Computed properties of LaPtIn4Ga2 (P4/mmm)

This crystal was derived from LaPdIn4Ga2 (P4/mmm; itself a constructed crystal) by replacing Pd by Pt.

How was it computed?
We optimised the atoms and lattice with plane-wave r2SCAN in VASP, keeping the symmetry. For comparison we relaxed it with PBEsol (GPAW) and the machine-learned potential SevenNet-0.

Computing times, on virtual CPUs of a shared Intel Xeon server
Method | k-points | One run
r2SCAN (VASP) | 9×9×5 | not given
r2SCAN (GPAW) | 9×9×5 | 2.3 min on 8 CPUs
PBEsol (GPAW) | 9×9×5 | 1.8 min on 4 CPUs
SCAN+rVV10 (VASP) | 9×9×5 | not given
LAK (VASP) | 9×9×5 | not given
SevenNet-0 | n/a | under 1 s on 1 CPU
One run is the wall time to compute the 8-atom cell from scratch, at fixed geometry with those k-points, plus any analysis of its bands, orbitals and charges, which differs between methods.

The density of states is a broadened average over interpolated bands, and can be 20% or more from the value at the Fermi level itself.

Where are the atoms?
The crystal is tetragonal (P4/mmm). Its primitive cell in JSON:
{"lattice_angstrom": [[4.59, 0.0, 0.0], [0.0, 4.59, 0.0], [0.0, 0.0, 8.6844]], "species": ["Ga", "Ga", "Pt", "In", "In", "In", "In", "La"], "fractional": [[0.5, 0.5, 0.1378], [0.5, 0.5, 0.8622], [0.0, 0.0, 0.5], [0.0, 0.5, 0.3224], [0.0, 0.5, 0.6776], [0.5, 0.0, 0.3224], [0.5, 0.0, 0.6776], [0.0, 0.0, 0.0]]}

What does the calculation predict?
Property | r2SCAN | PBEsol | SevenNet-0
Formation energy (eV/atom) | −0.578 | −0.494 | −0.472
Volume per atom (Å³) | 22.87 | 22.26 | 23.55
Bulk modulus (GPa) | n/a | n/a | 67
Density of states at E_F (states/eV per atom) | 0.27 | 0.29 | n/a

It has no band gap in r2SCAN.

What is known of its stability?
At 0 K, SevenNet-0 finds a vibration that is very soft or unstable.